Relaxed surfaces of ScMgAu2Si2 (P-6m2)

Miller indices refer to the conventional cell with roughly a = 4.2 Å, c = 6.9 Å. A slab's termination, or an adsorbate's site, needn't be the most stable one. Unless it was free, the lattice is the bulk crystal's, which may come from another functional.

A (0001) slab (4 Au, 2 Mg, 2 Sc and 4 Si atoms), relaxed in r2SCAN with the first 6 atoms held:
12
Lattice="4.1887 0 0 -2.0943 3.6275 0 0 0 27.2151" pbc="T T F"
Au 0 2.418 6.549
Si 2.094 1.209 6.845
Sc 0 0 8.185
Si 2.094 1.209 9.49
Au 0 2.418 10.112
Mg 0 0 11.609
Au 0 2.418 13.132
Si 2.094 1.209 13.65
Sc 0 0 15.04
Si 2.094 1.209 16.502
Au 0 2.418 17.114
Mg 0 0 18.329

A (0001) slab (4 Au, 2 Mg, 2 Sc and 4 Si atoms), relaxed in r2SCAN with the first 6 atoms held:
12
Lattice="4.1887 0 0 -2.0943 3.6275 0 0 0 27.2151" pbc="T T F"
Mg 0 0 6.365
Au 0 2.418 7.582
Si 2.094 1.209 8.195
Sc 0 0 9.653
Si 2.094 1.209 11.019
Au 0 2.418 11.609
Mg 0 0 13.106
Au 0 2.418 14.603
Si 2.094 1.209 15.225
Sc 0 0 16.53
Si 2.094 1.209 17.87
Au 0 2.418 18.166

A (0001) slab with H added as an adsorbate (12 Au, 1 H, 6 Mg, 6 Sc and 12 Si atoms), relaxed in r2SCAN with the first 18 atoms held:
37
Lattice="0 7.255 0 -6.283 3.6275 0 0 0 27.2151" pbc="T T F"
Mg 0 0 6.365
Mg -2.094 3.628 6.365
Mg -4.189 7.255 6.365
Au -4.189 2.418 7.582
Au 0 2.418 7.582
Au -2.094 6.046 7.582
Si -2.094 1.209 8.195
Si -4.189 4.837 8.195
Si 0 4.837 8.195
Sc 0 0 9.653
Sc -2.094 3.628 9.653
Sc -4.189 7.255 9.653
Si -2.094 1.209 11.019
Si -4.189 4.837 11.019
Si 0 4.837 11.019
Au -4.189 2.418 11.609
Au 0 2.418 11.609
Au -2.094 6.046 11.609
Mg -2.077 3.618 13.089
Mg -0.017 7.245 13.089
Mg -4.189 7.275 13.089
Au -0.019 2.429 14.619
Au -2.075 6.057 14.619
Au -4.189 9.651 14.619
Si -4.189 4.837 14.878
Si -2.094 1.209 15.305
Si 0 4.837 15.305
Sc -6.122 3.72 16.584
Sc -2.255 3.72 16.584
Sc -4.189 7.069 16.584
Si -2.094 1.209 17.793
Si 0 4.837 17.793
Au -4.189 2.419 18.212
Au 0 2.418 18.212
Au -2.095 6.046 18.212
Si -4.189 4.837 18.713
H -4.189 4.837 20.213

A (0001) slab with H added as an adsorbate (12 Au, 1 H, 6 Mg, 6 Sc and 12 Si atoms), relaxed in r2SCAN with the first 18 atoms held:
37
Lattice="0 7.255 0 -6.283 3.6275 0 0 0 27.2151" pbc="T T F"
Au -4.189 2.418 6.549
Au 0 2.418 6.549
Au -2.094 6.046 6.549
Si -2.094 1.209 6.845
Si -4.189 4.837 6.845
Si 0 4.837 6.845
Sc 0 0 8.185
Sc -2.094 3.628 8.185
Sc -4.189 7.255 8.185
Si -2.094 1.209 9.49
Si -4.189 4.837 9.49
Si 0 4.837 9.49
Au -4.189 2.418 10.112
Au 0 2.418 10.112
Au -2.094 6.046 10.112
Mg 0 0 11.609
Mg -2.094 3.628 11.609
Mg -4.189 7.255 11.609
Au -4.184 2.416 13.121
Au -0.001 2.416 13.126
Au -2.093 6.048 13.126
Si -4.186 4.837 13.635
Si -6.282 8.462 13.635
Si -2.091 1.207 13.673
Sc -6.248 3.607 15.035
Sc -2.105 3.641 15.037
Sc -4.206 7.257 15.037
Si -2.083 1.202 16.361
Si -0.021 4.836 16.452
Si -4.199 4.856 16.452
Au -0.013 2.429 17.12
Au -2.11 6.052 17.12
Au -4.215 2.433 17.174
Mg -0.127 0.073 18.302
Mg -2.032 3.667 18.311
Mg -4.192 7.181 18.311
H -3.911 2.258 18.871

A (0001) slab (12 Au, 6 Mg, 6 Sc and 12 Si atoms), relaxed in r2SCAN with the first 18 atoms held:
36
Lattice="0 7.255 0 -6.283 3.6275 0 0 0 27.2151" pbc="T T F"
Mg 0 0 6.365
Mg -2.094 3.628 6.365
Mg -4.189 7.255 6.365
Au -4.189 2.418 7.582
Au 0 2.418 7.582
Au -2.094 6.046 7.582
Si -2.094 1.209 8.195
Si -4.189 4.837 8.195
Si 0 4.837 8.195
Sc 0 0 9.653
Sc -2.094 3.628 9.653
Sc -4.189 7.255 9.653
Si -2.094 1.209 11.019
Si -4.189 4.837 11.019
Si 0 4.837 11.019
Au -4.189 2.418 11.609
Au 0 2.418 11.609
Au -2.094 6.046 11.609
Mg 0 0 13.085
Mg -2.094 3.627 13.085
Mg -4.189 7.255 13.085
Au -4.189 2.418 14.588
Au 0 2.418 14.588
Au -2.094 6.046 14.588
Si -2.094 1.209 15.229
Si -4.189 4.837 15.23
Si 0 4.837 15.229
Sc 0 0 16.528
Sc -2.094 3.627 16.528
Sc -4.189 7.255 16.528
Si -2.094 1.209 17.865
Si -4.189 4.837 17.865
Si 0 4.837 17.865
Au -4.189 2.419 18.164
Au 0 2.418 18.164
Au -2.095 6.046 18.164

A (0001) slab with S added as an adsorbate (12 Au, 6 Mg, 1 S, 6 Sc and 12 Si atoms), relaxed in r2SCAN with the first 18 atoms held:
37
Lattice="0 7.255 0 -6.283 3.6275 0 0 0 27.2151" pbc="T T F"
Au -4.189 2.418 6.549
Au 0 2.418 6.549
Au -2.094 6.046 6.549
Si -2.094 1.209 6.845
Si -4.189 4.837 6.845
Si 0 4.837 6.845
Sc 0 0 8.185
Sc -2.094 3.628 8.185
Sc -4.189 7.255 8.185
Si -2.094 1.209 9.49
Si -4.189 4.837 9.49
Si 0 4.837 9.49
Au -4.189 2.418 10.112
Au 0 2.418 10.112
Au -2.094 6.046 10.112
Mg 0 0 11.609
Mg -2.094 3.628 11.609
Mg -4.189 7.255 11.609
Au -4.189 2.418 13.112
Au 0 2.418 13.136
Au -2.095 6.046 13.112
Si -4.187 4.835 13.636
Si 0 4.839 13.636
Si -2.096 8.463 13.633
Sc -2.123 3.643 15.046
Sc -0.001 7.222 15.046
Sc -4.16 7.272 15.046
Si -4.123 4.799 16.506
Si 0 4.913 16.506
Si -2.161 8.426 16.51
Au 0 2.418 16.68
Au -4.189 2.419 17.186
Au -2.095 6.046 17.186
Mg -1.924 3.529 18.438
Mg -6.282 3.823 18.438
Mg -4.357 7.156 18.437
S -6.282 6.046 19.609

A (0001) slab with S added as an adsorbate (12 Au, 6 Mg, 1 S, 6 Sc and 12 Si atoms), relaxed in r2SCAN with the first 18 atoms held:
37
Lattice="0 7.255 0 -6.283 3.6275 0 0 0 27.2151" pbc="T T F"
Au -4.189 2.418 6.549
Au 0 2.418 6.549
Au -2.094 6.046 6.549
Si -2.094 1.209 6.845
Si -4.189 4.837 6.845
Si 0 4.837 6.845
Sc 0 0 8.185
Sc -2.094 3.628 8.185
Sc -4.189 7.255 8.185
Si -2.094 1.209 9.49
Si -4.189 4.837 9.49
Si 0 4.837 9.49
Au -4.189 2.418 10.112
Au 0 2.418 10.112
Au -2.094 6.046 10.112
Mg 0 0 11.609
Mg -2.094 3.628 11.609
Mg -4.189 7.255 11.609
Au -4.189 2.44 13.141
Au -6.266 6.037 13.147
Au -2.113 6.038 13.146
Si -2.095 1.211 13.492
Si -0.001 4.838 13.491
Si -4.19 4.838 13.784
Sc -2.008 3.576 15.085
Sc -0.089 7.201 15.084
Sc -4.189 7.368 15.084
Si -4.189 4.838 16.233
Au -4.191 2.423 16.932
Au -6.279 6.046 16.908
Au -2.1 6.047 16.915
Si -2.094 1.212 17.086
Si -0.003 4.839 17.083
Mg -5.966 3.821 18.478
Mg -2.421 3.822 18.481
Mg -4.191 6.902 18.471
S -4.195 4.856 19.867

A (0001) slab (12 Au, 6 Mg, 6 Sc and 12 Si atoms), relaxed in r2SCAN with the first 18 atoms held:
36
Lattice="0 7.255 0 -6.283 3.6275 0 0 0 27.2151" pbc="T T F"
Au -4.189 2.418 6.549
Au 0 2.418 6.549
Au -2.094 6.046 6.549
Si -2.094 1.209 6.845
Si -4.189 4.837 6.845
Si 0 4.837 6.845
Sc 0 0 8.185
Sc -2.094 3.628 8.185
Sc -4.189 7.255 8.185
Si -2.094 1.209 9.49
Si -4.189 4.837 9.49
Si 0 4.837 9.49
Au -4.189 2.418 10.112
Au 0 2.418 10.112
Au -2.094 6.046 10.112
Mg 0 0 11.609
Mg -2.094 3.628 11.609
Mg -4.189 7.255 11.609
Au -4.189 2.418 13.124
Au 0 2.418 13.12
Au -2.095 6.046 13.124
Si -2.094 1.21 13.628
Si -4.19 4.837 13.631
Si 0 4.836 13.631
Sc -2.096 3.628 15.029
Sc -4.187 7.256 15.029
Sc -0.001 7.253 15.029
Si -2.094 1.209 16.508
Si -4.19 4.837 16.504
Si 0 4.836 16.505
Au -4.189 2.419 17.107
Au 0 2.418 17.093
Au -2.095 6.046 17.107
Mg -2.096 3.628 18.31
Mg -4.185 7.256 18.31
Mg -6.282 10.879 18.31
